Relaxed point defects in Se7S2 (C2)

Each is one defect in a periodic cell, named by the atoms that it adds and removes. Nearby atoms may have rearranged, and its site needn't be the most stable one. Unless it was free, the lattice is the bulk crystal's, which may come from another functional.

One interstitial Se atom (S16Se57, charge +2), relaxed in r2SCAN+rVV10:
73
Lattice="-7.507 8.5956 0.0286 -7.507 -8.5956 0.0286 -0.0065 0 14.6809" pbc="T T T"
Se -3.717 3.175 0.024
Se -7.55 -3.293 0.069
Se -11.302 3.05 0.05
Se -9.691 5.749 1.321
Se -10.398 -2.602 1.694
Se -14.032 -0.477 1.679
Se -6.582 -0.452 1.661
Se -10.324 1.557 1.668
Se -2.877 1.709 1.71
Se -6.555 3.804 1.679
Se -6.843 -4.777 1.81
Se -8.649 -4.89 3.301
Se -0.747 -0.541 3.281
Se -12.104 -2.597 3.375
Se -8.245 -0.524 3.373
Se -11.913 1.553 3.421
Se -4.624 1.755 3.371
Se -8.185 3.734 3.381
Se -4.519 -2.439 3.513
Se -7.491 -7.671 5.003
Se -5.501 -3.88 5.002
Se -11.236 -1.17 5.081
Se -3.543 -0.9 5.15
Se -7.418 0.933 5.076
Se -10.73 2.887 5.06
Se -3.833 3.233 5.088
Se -7.45 5.269 5.076
Se -7.92 -3.355 5.177
S -2.889 -2.4 6.634
S -6.676 -0.502 6.643
S -10.625 -2.605 6.709
S -14.267 -0.454 6.66
S -3.08 1.856 6.709
S -6.804 3.859 6.707
S -7.556 -4.977 6.825
S -10.445 1.51 6.789
S -4.405 -2.519 8.016
S -0.715 -0.368 8.043
S -8.132 -0.556 8.079
S -12.021 1.749 8.08
S -4.59 1.697 8.094
S -8.313 3.887 8.093
S -12.068 -2.534 8.155
S -8.63 -4.495 8.429
Se -7.501 -7.54 9.63
Se -7.526 0.93 9.649
Se -11.231 -1.164 9.713
Se -3.771 -1.137 9.658
Se -4.018 3.107 9.725
Se -11.32 3.175 9.659
Se -7.625 5.31 9.685
Se -7.435 -3.193 9.831
Se -2.942 -2.648 11.306
Se -14.072 -0.417 11.299
Se -10.45 1.72 11.348
Se -6.636 -4.775 11.421
Se -10.444 -2.663 11.384
Se -6.588 -0.425 11.375
Se -2.996 1.682 11.358
Se -6.832 3.84 11.401
Se -0.767 -0.439 12.921
Se -8.339 -0.489 13.013
Se -12.172 1.638 13.04
Se -8.562 3.769 13.03
Se -8.374 -4.759 13.061
Se -12.144 -2.585 13.059
Se -4.562 -2.644 13.065
Se -4.619 1.644 13.104
Se -7.47 -7.594 14.673
Se -3.404 -1.328 14.681
Se -11.234 -1.11 14.697
Se -7.528 0.988 14.69
Se -7.612 5.334 14.668

One interstitial Se atom (S16Se57, charge -2), relaxed in r2SCAN+rVV10:
73
Lattice="-7.507 8.5956 0.0286 -7.507 -8.5956 0.0286 -0.0065 0 14.6809" pbc="T T T"
Se -7.472 -7.716 0.028
Se -7.415 -3.56 0.039
Se -7.503 1.118 0.036
Se -3.518 2.958 0.092
Se -7.494 5.354 0.058
Se -6.373 -5.046 1.587
Se -10.34 1.73 1.581
Se -3.061 -2.763 1.674
Se -2.881 1.276 1.713
Se -6.533 3.868 1.676
Se -14.059 -0.563 1.751
Se -6.79 -0.37 1.755
Se -10.031 -2.397 2.007
Se -8.096 -5.295 3.202
Se -4.761 -2.688 3.337
Se -0.725 -0.629 3.35
Se -11.986 1.65 3.328
Se -11.973 -2.539 3.416
Se -4.557 1.569 3.365
Se -8.193 3.85 3.373
Se -8.419 -0.012 3.485
Se -8.291 -3.098 3.908
Se -3.788 -1.241 4.975
Se -3.533 2.952 5.042
Se -11.086 3.118 4.977
Se -7.454 5.475 4.97
Se -11.391 -1.053 5.138
Se -7.229 1.113 5.2
Se -7.278 -7.495 5.301
S -10.17 1.733 6.504
S -3.04 -2.646 6.559
S -6.87 -0.606 6.632
S -6.631 4.082 6.614
S -10.637 -2.475 6.716
S -3.003 1.521 6.664
S -14.303 -0.592 6.759
S -8.139 -4.27 6.869
Se -6.467 -5.681 6.969
S -4.534 -2.743 7.966
S -11.549 1.384 7.962
S -4.619 1.485 7.957
S -8.11 3.944 8.015
S -8.273 -0.445 8.093
S -12.025 -2.51 8.216
S -0.705 -0.5 8.154
S -8.87 -4.239 8.772
Se -11.19 2.978 9.528
Se -3.903 -1.306 9.564
Se -7.519 1.056 9.625
Se -4.128 2.918 9.573
Se -7.303 -7.758 9.741
Se -7.513 5.288 9.71
Se -7.366 -3.114 9.946
Se -11.191 -1.241 9.856
Se -6.51 -4.854 11.308
Se -3.027 -2.715 11.281
Se -3.034 1.585 11.251
Se -10.306 1.684 11.328
Se -6.632 -0.263 11.391
Se -6.723 3.757 11.393
Se -10.375 -2.831 11.451
Se -14.178 -0.673 11.497
Se -4.759 -2.713 12.946
Se -12.067 1.654 12.941
Se -8.202 -4.961 12.986
Se -0.938 -0.551 13.033
Se -8.357 -0.396 13.065
Se -4.582 1.665 13.079
Se -8.411 3.892 13.071
Se -12.038 -2.854 13.152
Se -11.259 3.183 14.571
Se -3.891 -1.278 14.666
Se -11.263 -1.237 14.668

One interstitial Se atom (S16Se57, charge -4), loosely relaxed in r2SCAN+rVV10:
73
Lattice="-7.507 8.5956 0.0286 -7.507 -8.5956 0.0286 -0.0065 0 14.6809" pbc="T T T"
Se -3.635 -1.288 0.024
Se -7.514 5.186 0.043
Se -3.506 2.981 0.119
Se -7.431 -7.91 0.297
Se -9.912 -2.354 1.292
Se -10.166 1.617 1.407
Se -6.411 -4.466 1.457
Se -2.902 -2.831 1.673
Se -6.499 -0.366 1.664
Se -6.63 3.763 1.727
Se -2.791 1.526 1.864
Se -13.921 -1.061 1.955
Se -8.554 -3.92 3.101
Se -8.408 -0.328 3.223
Se -12.304 1.789 3.296
Se -8.495 3.618 3.317
Se -4.681 -2.622 3.369
Se -4.596 1.702 3.447
Se -8.371 7.451 3.36
Se -12.392 -2.767 3.459
Se -7.16 -6.583 3.944
Se -7.536 -2.9 4.923
Se -11.33 -1.231 4.913
Se -11.278 3.157 4.939
Se -7.596 1.119 4.953
Se -3.805 3.259 5.041
Se -3.722 -1.246 5.068
Se -7.77 5.025 5.092
Se -7.475 -8.52 5.194
S -6.963 -4.51 6.515
S -10.407 -2.522 6.489
S -10.641 1.717 6.541
S -6.778 -0.227 6.61
S -2.888 1.85 6.611
S -3.128 -2.67 6.695
S -6.946 3.589 6.695
S -7.275 7.064 7.785
S -12.164 1.694 7.911
S -8.288 -4.473 8.031
S -11.795 -2.862 7.952
S -4.687 -2.609 8.046
S -8.22 -0.248 8.054
S -4.274 1.771 8.111
S -8.233 3.794 8.245
S -1.026 -0.162 8.499
Se -11.428 -1.294 9.517
Se -11.482 3.095 9.531
Se -7.573 -2.997 9.595
Se -4.004 -1.229 9.637
Se -7.214 5.264 9.614
Se -7.483 1.131 9.715
Se -7.333 -7.435 9.838
Se -3.572 3.081 9.776
Se -2.881 -2.639 11.204
Se -6.661 -4.46 11.262
Se -10.437 -2.521 11.293
Se -10.654 1.684 11.257
Se -6.681 -0.438 11.364
Se -2.652 1.55 11.421
Se -14.103 -0.464 11.453
Se -6.685 3.53 11.474
Se -8.25 -4.47 13
Se -12.139 -2.745 12.982
Se -4.562 -2.657 12.972
Se -12.295 1.829 13.001
Se -8.447 3.752 13.026
Se -0.756 -0.508 13.121
Se -8.339 -0.275 13.06
Se -4.347 1.513 13.102
Se -7.186 -2.982 14.578
Se -11.413 -1.127 14.567
Se -7.211 1.106 14.665
Se -11.222 3.151 14.653

One interstitial Se atom (S16Se57, charge +1, atomic moments summing to 0.7 μB), loosely relaxed in r2SCAN+rVV10:
73
Lattice="-7.507 8.5956 0.0286 -7.507 -8.5956 0.0286 -0.0065 0 14.6809" pbc="T T T"
Se -3.718 3.184 0.029
Se -7.545 -3.292 0.06
Se -11.258 3.101 0.067
Se -2.54 -2.629 1.454
Se -10.416 -2.601 1.682
Se -14.04 -0.463 1.67
Se -6.578 -0.48 1.677
Se -10.334 1.58 1.68
Se -2.868 1.681 1.703
Se -6.548 3.817 1.652
Se -6.852 -4.777 1.805
Se -8.674 -4.935 3.277
Se -0.74 -0.519 3.279
Se -8.243 3.813 3.328
Se -12.13 -2.621 3.358
Se -8.263 -0.519 3.37
Se -11.943 1.567 3.43
Se -4.579 1.68 3.383
Se -4.405 -2.424 3.496
Se -7.447 -7.671 5.019
Se -5.619 -3.774 4.963
Se -7.453 5.273 5.042
Se -11.275 -1.19 5.064
Se -7.447 0.961 5.056
Se -10.793 2.863 5.101
Se -3.824 3.192 5.076
Se -7.994 -3.371 5.191
Se -3.448 -0.931 5.161
S -6.665 -0.459 6.615
S -10.652 -2.603 6.707
S -2.874 -2.472 6.655
S -14.274 -0.465 6.677
S -3.051 1.856 6.719
S -6.786 3.841 6.656
S -7.563 -4.97 6.844
S -10.457 1.458 6.784
S -4.397 -2.527 8.026
S -8.094 -0.556 8.072
S -0.724 -0.381 8.06
S -12.032 1.717 8.085
S -4.562 1.699 8.102
S -8.274 3.834 8.063
S -12.084 -2.54 8.165
S -8.633 -4.493 8.455
Se -7.52 -7.564 9.661
Se -3.738 -1.169 9.675
Se -11.252 -1.146 9.701
Se -7.509 0.933 9.653
Se -11.31 3.132 9.658
Se -4.002 3.116 9.727
Se -7.597 5.256 9.658
Se -7.396 -3.202 9.832
Se -2.901 -2.67 11.337
Se -14.124 -0.454 11.334
Se -6.656 -4.795 11.424
Se -10.4 -2.634 11.357
Se -6.57 -0.422 11.378
Se -10.432 1.71 11.368
Se -2.982 1.701 11.363
Se -6.755 3.792 11.351
Se -12.113 -2.646 13.016
Se -4.583 -2.642 13.02
Se -8.313 -0.481 13.018
Se -0.807 -0.459 12.958
Se -8.387 -4.758 13.06
Se -12.133 1.671 13.058
Se -4.629 1.699 13.083
Se -8.403 3.838 13.069
Se -3.608 -1.199 14.645
Se -7.486 -7.598 14.678
Se -11.255 -1.14 14.666
Se -7.502 0.984 14.707
Se -7.4 5.31 14.663

One interstitial Se atom (S16Se57, charge -1, atomic moments summing to 0.7 μB), relaxed in r2SCAN+rVV10:
73
Lattice="-7.507 8.5956 0.0286 -7.507 -8.5956 0.0286 -0.0065 0 14.6809" pbc="T T T"
Se -3.848 -1.275 0.031
Se -7.447 1.116 0.04
Se -3.587 3.011 0.033
Se -7.506 5.341 0.042
Se -7.385 -3.553 0.075
Se -11.21 -1.203 0.067
Se -6.353 -5.037 1.638
Se -2.827 1.398 1.65
Se -10.287 1.693 1.619
Se -3.012 -2.783 1.688
Se -14.138 -0.526 1.734
Se -6.533 3.866 1.663
Se -10.326 -2.543 1.833
Se -6.743 -0.406 1.753
Se -8.121 -5.141 3.279
Se -0.789 -0.549 3.332
Se -4.523 1.554 3.319
Se -4.706 -2.715 3.367
Se -12.133 -2.58 3.414
Se -11.945 1.661 3.362
Se -8.202 3.826 3.35
Se -8.382 -0.042 3.454
Se -8.037 -3.05 4.163
Se -3.766 -1.242 4.997
Se -3.585 2.971 5.003
Se -10.989 3.066 5.026
Se -7.477 5.434 4.972
Se -11.387 -1.07 5.08
Se -7.315 -7.442 5.245
Se -7.216 1.047 5.187
S -10.157 1.623 6.539
S -2.992 -2.629 6.587
S -6.889 -0.66 6.63
S -2.989 1.546 6.611
S -6.67 4.049 6.598
S -10.684 -2.475 6.694
S -14.35 -0.544 6.716
Se -6.477 -5.617 6.93
S -8.224 -4.317 6.888
S -4.587 1.439 7.907
S -4.474 -2.772 7.991
S -11.6 1.386 7.972
S -8.136 3.914 8.015
S -8.259 -0.461 8.123
S -0.75 -0.449 8.11
S -12.085 -2.498 8.19
S -8.875 -4.225 8.83
Se -4.149 2.899 9.524
Se -3.86 -1.333 9.605
Se -7.46 1.034 9.626
Se -11.163 2.922 9.554
Se -7.375 -7.69 9.699
Se -7.567 5.298 9.685
Se -11.267 -1.215 9.832
Se -7.326 -3.138 9.97
Se -3.045 1.618 11.219
Se -6.487 -4.87 11.35
Se -2.995 -2.74 11.328
Se -10.254 1.611 11.333
Se -6.559 -0.289 11.392
Se -6.692 3.815 11.366
Se -10.447 -2.768 11.455
Se -14.262 -0.609 11.458
Se -8.194 -4.92 13.012
Se -4.711 -2.713 13.003
Se -0.983 -0.487 13.028
Se -12.006 1.551 12.961
Se -4.619 1.655 13.037
Se -12.104 -2.746 13.146
Se -8.268 -0.395 13.058
Se -8.367 3.851 13.068
Se -11.228 3.097 14.592
Se -7.475 -7.656 14.681

One interstitial S atom (S17Se56, charge +2), relaxed in r2SCAN+rVV10:
73
Lattice="-7.507 8.5956 0.0286 -7.507 -8.5956 0.0286 -0.0065 0 14.6809" pbc="T T T"
Se -3.635 -1.027 0.066
Se -7.561 0.901 0.053
Se -11.13 3.159 0.129
Se -10.471 -2.541 1.642
Se -6.528 3.747 1.627
Se -6.633 -4.697 1.683
Se -14.297 -0.575 1.654
Se -6.621 -0.541 1.688
Se -2.851 1.711 1.711
Se -2.643 -2.547 1.759
Se -10.431 1.567 1.794
Se -1.08 -0.879 3.028
Se -8.407 -4.511 3.26
Se -8.235 3.655 3.301
Se -12.128 -2.605 3.353
Se -4.43 -2.549 3.426
Se -8.375 -0.602 3.354
Se -4.588 1.674 3.369
Se -12.003 1.893 3.515
Se -7.744 -2.788 4.685
Se -11.323 -1.113 5.035
Se -7.441 5.086 5.031
Se -7.449 0.879 5.104
Se -3.804 3.125 5.083
Se -10.86 3.229 5.139
Se -8.07 -7.529 5.176
Se -3.73 -1.102 5.152
S -6.395 -6.257 5.992
S -6.938 -4.448 6.625
S -10.577 -2.532 6.608
S -7.431 8.034 6.595
S -2.938 -2.492 6.748
S -6.82 -0.497 6.727
S -10.313 1.717 6.709
S -3.184 1.702 6.732
S -6.766 3.684 6.652
S -12.035 -2.563 8.044
S -4.428 -2.641 8.138
S -8.324 -0.498 8.147
S -8.221 3.786 8.108
S -8.372 -4.598 8.154
S -4.631 1.733 8.182
S -11.75 1.841 8.164
S -1.011 -0.315 8.251
Se -11.337 -1.152 9.642
Se -7.44 -7.508 9.678
Se -7.51 -3.281 9.713
Se -3.898 -1.183 9.749
Se -7.595 0.89 9.742
Se -3.818 3.131 9.718
Se -7.466 5.192 9.674
Se -11.044 3.189 9.794
Se -6.534 -4.729 11.348
Se -10.476 -2.595 11.335
Se -2.835 -2.56 11.396
Se -6.74 -0.574 11.428
Se -14.11 -0.404 11.351
Se -2.907 1.64 11.35
Se -6.645 3.72 11.362
Se -10.367 1.627 11.481
Se -8.28 -4.79 12.972
Se -12.184 -2.611 12.999
Se -0.802 -0.417 12.96
Se -8.362 3.744 13.022
Se -4.444 -2.581 13.149
Se -8.469 -0.557 13.078
Se -4.562 1.602 13.064
Se -12.098 1.809 13.113
Se -7.499 -3.293 14.636
Se -7.511 -7.558 14.688
Se -11.401 -1.084 14.657
Se -3.687 3.144 14.685
Se -7.465 5.214 14.668

One interstitial S atom (S17Se56, charge -2), relaxed in r2SCAN+rVV10:
73
Lattice="-7.507 8.5956 0.0286 -7.507 -8.5956 0.0286 -0.0065 0 14.6809" pbc="T T T"
Se -7.016 1.082 0.032
Se -7.511 -7.704 0.103
Se -3.687 -1.232 0.052
Se -3.597 3.052 0.064
Se -9.984 1.519 1.178
Se -10.391 -2.417 1.592
Se -2.904 -2.763 1.717
Se -14.086 -0.641 1.732
Se -6.45 -0.516 1.655
Se -6.541 3.873 1.653
Se -6.952 -4.677 1.762
Se -2.8 1.617 1.789
Se -8.301 3.614 3.245
Se -8.714 -4.256 3.344
Se -8.292 -0.339 3.26
Se -4.606 -2.694 3.383
Se -12.05 -2.551 3.359
Se -0.746 -0.733 3.409
Se -4.595 1.674 3.397
Se -11.957 1.812 3.39
S -6.529 -6.241 3.794
Se -7.618 -3.042 5.032
Se -3.737 -1.191 5.035
Se -7.473 1.065 4.985
Se -7.582 5.083 5.032
Se -11.272 -1.132 5.087
Se -10.883 3.052 5.104
Se -3.836 3.162 5.071
Se -7.221 -8.137 5.249
S -7.039 -4.683 6.533
S -10.428 -2.575 6.63
S -6.689 -0.339 6.602
S -2.965 1.761 6.613
S -3.077 -2.556 6.677
S -10.502 1.571 6.722
S -6.886 3.7 6.689
S -7.157 7.401 7.014
S -4.622 -2.592 8.03
S -8.127 -0.417 8.045
S -12.12 1.666 7.969
S -8.326 -4.595 8.088
S -11.851 -2.756 8.07
S -4.375 1.708 8.103
S -8.352 3.806 8.118
S -1.041 -0.493 8.274
Se -11.328 -1.22 9.624
Se -7.497 1.031 9.637
Se -11.501 3.115 9.552
Se -7.514 -7.681 9.677
Se -7.526 -3.195 9.673
Se -3.992 -1.221 9.681
Se -3.677 3.08 9.722
Se -7.559 5.191 9.691
Se -10.567 1.734 11.245
Se -6.699 -4.694 11.343
Se -3.085 -2.683 11.344
Se -2.76 1.574 11.343
Se -10.402 -2.539 11.39
Se -14.181 -0.557 11.387
Se -6.673 -0.414 11.38
Se -6.73 3.72 11.374
Se -12.261 1.698 12.949
Se -8.395 -4.715 13.019
Se -12.136 -2.643 13.019
Se -0.851 -0.53 13.033
Se -4.74 -2.61 13.084
Se -8.303 -0.108 13.089
Se -4.453 1.574 13.056
Se -8.421 3.777 13.056
Se -7.645 -3.11 14.6
Se -11.361 -0.977 14.611
Se -11.349 3.021 14.665
Se -7.519 5.282 14.68

One interstitial S atom (S17Se56, charge -4), loosely relaxed in r2SCAN+rVV10:
73
Lattice="-7.507 8.5956 0.0286 -7.507 -8.5956 0.0286 -0.0065 0 14.6809" pbc="T T T"
Se -3.628 -1.206 0.046
Se -6.913 1.021 0.128
Se -9.922 1.755 1.056
Se -7.145 -4.52 1.627
Se -10.54 -2.433 1.62
Se -2.807 -2.738 1.692
Se -14.162 -0.611 1.698
Se -6.429 -0.632 1.75
Se -6.525 3.966 1.665
Se -2.831 1.728 1.771
Se -8.273 -0.371 3.279
Se -8.292 3.681 3.262
Se -8.773 -4.31 3.385
Se -4.443 -2.748 3.431
Se -12.188 -2.42 3.434
Se -0.789 -0.664 3.413
Se -4.612 1.719 3.397
Se -11.817 1.888 3.408
S -6.422 -6.221 3.731
Se -7.602 -3.026 5.008
Se -7.464 1.035 5.014
Se -3.662 -1.202 5.065
Se -11.256 -1.007 5.089
Se -3.92 3.262 5.052
Se -7.577 5.118 5.083
Se -7.153 -8.046 5.186
Se -10.783 3.057 5.205
S -7.027 -4.638 6.509
S -10.402 -2.484 6.575
S -6.589 -0.347 6.595
S -3.002 1.858 6.586
S -3.03 -2.527 6.736
S -6.892 3.665 6.707
S -10.453 1.603 6.869
S -7.255 7.483 7.067
S -11.814 -2.713 8.025
S -4.632 -2.665 8.026
S -12.116 1.784 8.049
S -8.33 -4.546 8.067
S -7.993 -0.536 8.082
S -4.357 1.772 8.121
S -1.135 -0.315 8.277
S -8.183 3.921 8.27
Se -11.32 -1.149 9.588
Se -7.573 -7.524 9.672
Se -7.523 -3.181 9.705
Se -11.403 3.261 9.655
Se -7.017 5.15 9.729
Se -4.018 -1.417 9.788
Se -7.406 0.764 9.76
Se -3.606 3.078 9.76
Se -2.595 -2.806 10.982
Se -14.218 -0.428 11.331
Se -2.772 1.473 11.34
Se -10.583 1.775 11.316
Se -6.803 -4.66 11.421
Se -10.429 -2.45 11.361
Se -6.476 3.61 11.415
Se -6.339 -0.808 11.661
Se -0.974 -0.679 12.909
Se -8.651 -4.789 12.975
Se -12.206 -2.538 12.997
Se -4.476 1.435 13.042
Se -12.316 1.773 12.973
Se -8.288 3.831 13.001
Se -8.174 -0.04 13.157
Se -5.075 -2.468 13.373
Se -8.114 -3.12 14.558
Se -11.425 -0.941 14.62
Se -11.451 3.19 14.638
Se -7.468 5.346 14.64
Se -7.658 -7.8 14.702
Se -3.711 3.047 14.685

One interstitial S atom (S17Se56, charge +1, atomic moments summing to 0.7 μB), relaxed in r2SCAN+rVV10:
73
Lattice="-7.507 8.5956 0.0286 -7.507 -8.5956 0.0286 -0.0065 0 14.6809" pbc="T T T"
Se -7.519 -7.612 0.037
Se -7.523 0.956 0.034
Se -3.63 3.137 0.039
Se -3.749 -1.234 0.085
Se -6.526 3.786 1.625
Se -6.642 -4.731 1.724
Se -2.954 -2.787 1.747
Se -10.447 -2.515 1.693
Se -14.202 -0.545 1.705
Se -6.671 -0.501 1.714
Se -10.429 1.649 1.725
Se -2.823 1.627 1.713
Se -0.993 -0.805 3.155
Se -8.401 -4.596 3.349
Se -8.206 3.653 3.316
Se -4.635 -2.659 3.441
Se -12.14 -2.599 3.373
Se -8.407 -0.421 3.375
Se -4.555 1.67 3.366
Se -11.996 1.872 3.484
Se -7.818 -2.878 4.791
Se -7.918 -7.835 4.968
Se -11.361 -1.08 5.036
Se -7.461 5.154 5.017
Se -3.749 -1.161 5.067
Se -7.419 0.936 5.108
Se -3.729 3.107 5.072
Se -10.824 3.166 5.116
S -6.448 -5.961 6.056
S -10.627 -2.482 6.636
S -7.037 8.033 6.568
S -6.908 -4.205 6.741
S -2.947 -2.52 6.676
S -6.817 -0.516 6.714
S -10.281 1.656 6.687
S -3.071 1.673 6.689
S -6.725 3.799 6.656
S -4.377 -2.576 8.136
S -12.063 -2.524 8.095
S -0.831 -0.452 8.106
S -11.761 1.704 8.1
S -4.522 1.711 8.133
S -8.192 3.838 8.097
S -8.451 -4.435 8.18
S -8.288 -0.463 8.153
Se -7.494 -7.58 9.618
Se -3.744 -1.156 9.744
Se -11.325 -1.149 9.712
Se -7.549 0.956 9.718
Se -11.123 3.106 9.718
Se -3.796 3.143 9.688
Se -7.495 5.244 9.691
Se -7.582 -3.181 9.781
Se -6.641 -4.744 11.342
Se -2.872 1.679 11.345
Se -10.519 -2.626 11.407
Se -2.879 -2.645 11.402
Se -6.665 -0.491 11.407
Se -14.185 -0.431 11.356
Se -10.394 1.613 11.44
Se -6.641 3.77 11.372
Se -8.325 -4.788 13.022
Se -0.869 -0.445 12.985
Se -12.155 1.718 13.049
Se -8.358 3.756 13.033
Se -4.602 -2.65 13.053
Se -12.227 -2.595 13.067
Se -8.389 -0.526 13.059
Se -4.521 1.666 13.066
Se -7.501 -3.305 14.693
Se -11.351 -1.076 14.69
Se -11.273 3.155 14.717
Se -7.534 5.244 14.694

One interstitial S atom (S17Se56, charge -1, atomic moments summing to 0.7 μB), relaxed in r2SCAN+rVV10:
73
Lattice="-7.507 8.5956 0.0286 -7.507 -8.5956 0.0286 -0.0065 0 14.6809" pbc="T T T"
Se -3.772 -1.176 0.034
Se -3.613 3.077 0.062
Se -7.474 -7.735 0.152
Se -10.081 1.751 1.251
Se -10.377 -2.474 1.627
Se -6.532 3.838 1.648
Se -6.888 -4.558 1.65
Se -2.937 -2.699 1.689
Se -6.6 -0.481 1.666
Se -14.116 -0.725 1.77
Se -2.82 1.611 1.768
Se -8.616 -4.356 3.314
Se -8.358 -0.346 3.31
Se -8.272 3.693 3.28
Se -4.621 -2.657 3.375
Se -12.038 -2.616 3.39
Se -0.773 -0.742 3.431
Se -4.588 1.666 3.388
Se -11.859 1.603 3.527
S -6.371 -6.258 3.594
Se -7.596 -3.085 5.026
Se -3.735 -1.178 5.038
Se -7.486 1.076 5.014
Se -7.514 5.127 5.045
Se -11.228 -1.234 5.14
Se -3.774 3.142 5.057
Se -10.845 3.043 5.151
Se -7.184 -8.153 5.259
S -6.924 -4.685 6.504
S -6.708 -0.343 6.601
S -2.941 1.73 6.611
S -10.413 -2.682 6.681
S -3.067 -2.56 6.667
S -6.833 3.722 6.69
S -10.496 1.589 6.778
S -7.108 7.515 6.994
S -8.241 -4.687 8.043
S -4.605 -2.584 8.031
S -8.148 -0.422 8.041
S -12.127 1.695 8.01
S -11.87 -2.8 8.101
S -4.356 1.701 8.093
S -8.315 3.835 8.102
S -1.045 -0.508 8.279
Se -7.531 -3.242 9.63
Se -11.344 -1.246 9.628
Se -7.519 1.049 9.613
Se -11.496 3.147 9.581
Se -7.576 -7.686 9.718
Se -3.979 -1.202 9.676
Se -3.636 3.06 9.72
Se -7.559 5.225 9.679
Se -6.71 -4.707 11.329
Se -6.696 -0.391 11.347
Se -10.586 1.732 11.262
Se -6.656 3.758 11.335
Se -3.093 -2.655 11.357
Se -10.398 -2.569 11.375
Se -14.216 -0.559 11.419
Se -2.831 1.537 11.389
Se -8.41 -4.723 12.997
Se -12.121 -2.647 13.03
Se -8.383 -0.178 13.015
Se -12.261 1.694 12.955
Se -8.36 3.79 13.003
Se -4.784 -2.57 13.06
Se -0.861 -0.522 13.085
Se -4.54 1.641 13.067
Se -7.708 -3.053 14.542
Se -11.364 -1.049 14.639
Se -11.353 3.165 14.591
Se -7.285 1.108 14.691
Se -7.497 5.266 14.669

S in place of one Se atom (S17Se55, charge -2), relaxed in r2SCAN+rVV10:
72
Lattice="-7.507 8.5956 0.0286 -7.507 -8.5956 0.0286 -0.0065 0 14.6809" pbc="T T T"
Se -7.453 -3.33 0.036
Se -7.427 -7.653 0.058
Se -3.592 -1.331 0.116
Se -11.293 -1.233 0.092
Se -7.435 1.127 0.083
Se -11.253 3.147 0.087
Se -7.484 5.136 0.129
Se -6.311 3.672 1.532
Se -6.612 -4.776 1.708
Se -10.422 -2.698 1.711
Se -6.613 -0.429 1.707
Se -2.686 1.67 1.668
Se -2.659 -2.875 1.849
Se -14.151 -0.581 1.757
Se -10.41 1.695 1.768
Se -12.339 -2.937 3.317
Se -8.355 -0.468 3.338
Se -4.527 1.74 3.3
Se -8.372 -4.747 3.415
Se -4.568 -2.629 3.383
Se -0.854 -0.512 3.364
Se -12.221 1.601 3.376
S -8.717 4.089 3.69
Se -7.531 -7.597 5.035
Se -11.409 -1.37 4.99
Se -3.725 -1.195 5.031
Se -7.632 1.118 4.959
Se -3.743 3.162 5.011
Se -7.496 5.286 4.989
Se -7.518 -3.315 5.089
Se -11.537 3.07 5.07
S -3.047 -2.631 6.643
S -6.823 -0.254 6.574
S -10.692 1.687 6.637
S -2.993 1.719 6.621
S -6.808 3.819 6.619
S -6.836 -4.754 6.693
S -10.635 -2.633 6.654
S -14.283 -0.399 6.667
S -8.239 -0.352 8.044
S -8.293 -4.698 8.135
S -12.08 -2.616 8.127
S -4.504 -2.551 8.083
S -0.72 -0.437 8.052
S -12.065 1.682 8.15
S -4.443 1.712 8.06
S -8.247 3.838 8.066
Se -7.549 -7.617 9.689
Se -7.556 -3.277 9.695
Se -11.325 -1.212 9.7
Se -3.756 -1.171 9.679
Se -7.543 1.043 9.676
Se -11.291 3.119 9.693
Se -3.765 3.117 9.665
Se -7.546 5.233 9.672
Se -6.618 -4.732 11.333
Se -2.872 -2.653 11.349
Se -2.864 1.646 11.336
Se -10.481 -2.672 11.393
Se -14.205 -0.496 11.398
Se -6.698 -0.412 11.397
Se -10.443 1.666 11.382
Se -6.668 3.797 11.359
Se -8.315 -4.819 13.047
Se -0.871 -0.485 13.045
Se -12.183 -2.672 13.081
Se -4.544 -2.628 13.076
Se -8.369 -0.382 13.086
Se -12.133 1.679 13.077
Se -4.487 1.718 13.067
Se -8.362 3.785 13.068
Se -3.44 3.146 14.691

S in place of one Se atom (S17Se55, charge -4), loosely relaxed in r2SCAN+rVV10:
72
Lattice="-7.507 8.5956 0.0286 -7.507 -8.5956 0.0286 -0.0065 0 14.6809" pbc="T T T"
Se -7.499 -7.786 0.14
Se -7.416 -3.394 0.085
Se -10.836 -1.313 0.112
Se -3.682 -1.233 0.092
Se -7.349 1.233 0.063
Se -3.307 2.892 0.087
Se -11.25 3.195 0.108
Se -7.432 5.192 0.144
Se -13.768 -0.636 1.472
Se -6.297 3.666 1.528
Se -6.596 -4.925 1.712
Se -10.211 -2.844 1.743
Se -6.562 -0.351 1.66
Se -10.396 1.712 1.714
Se -2.473 1.304 1.811
Se -2.648 -2.771 1.979
Se -12.18 -2.825 3.292
Se -4.75 -2.666 3.343
Se -8.384 -0.418 3.279
Se -12.312 1.361 3.267
Se -8.347 -4.934 3.408
Se -4.565 1.666 3.374
S -8.848 4.42 3.62
Se -1.155 -0.403 3.697
Se -7.77 1.17 4.909
Se -7.608 -3.301 4.989
Se -11.326 -1.308 4.974
Se -4.123 -1.209 5.03
Se -11.516 2.895 4.992
Se -3.661 3.022 5.032
Se -7.673 5.668 4.974
Se -7.339 -7.623 5.081
S -6.95 -0.169 6.542
S -6.89 4.028 6.477
S -6.771 -4.593 6.632
S -10.564 -2.637 6.638
S -3.293 -2.598 6.618
S -3.037 1.547 6.645
S -14.107 -0.444 6.715
S -10.768 1.626 6.652
S -0.602 -0.528 8.04
S -8.242 3.938 7.991
S -8.223 -4.712 8.069
S -12.011 -2.669 8.102
S -4.645 -2.502 8.147
S -8.324 -0.279 8.054
S -4.49 1.716 8.075
S -12.159 1.715 8.179
Se -7.618 1.157 9.641
Se -7.554 -7.716 9.719
Se -7.645 -3.261 9.678
Se -11.327 -1.269 9.711
Se -3.749 -1.12 9.675
Se -11.325 3.133 9.696
Se -3.7 3.088 9.657
Se -7.51 5.252 9.667
Se -6.703 -4.701 11.325
Se -2.908 -2.618 11.334
Se -6.667 -0.29 11.307
Se -2.8 1.608 11.326
Se -10.422 -2.721 11.403
Se -10.505 1.672 11.404
Se -6.651 3.811 11.385
Se -14.27 -0.538 11.484
Se -8.365 -4.824 13.084
Se -4.586 -2.591 13.059
Se -1.006 -0.556 13.105
Se -8.27 -0.367 13.057
Se -12.173 1.72 13.111
Se -4.438 1.707 13.086
Se -8.366 3.842 13.078
Se -12.018 -2.625 13.176
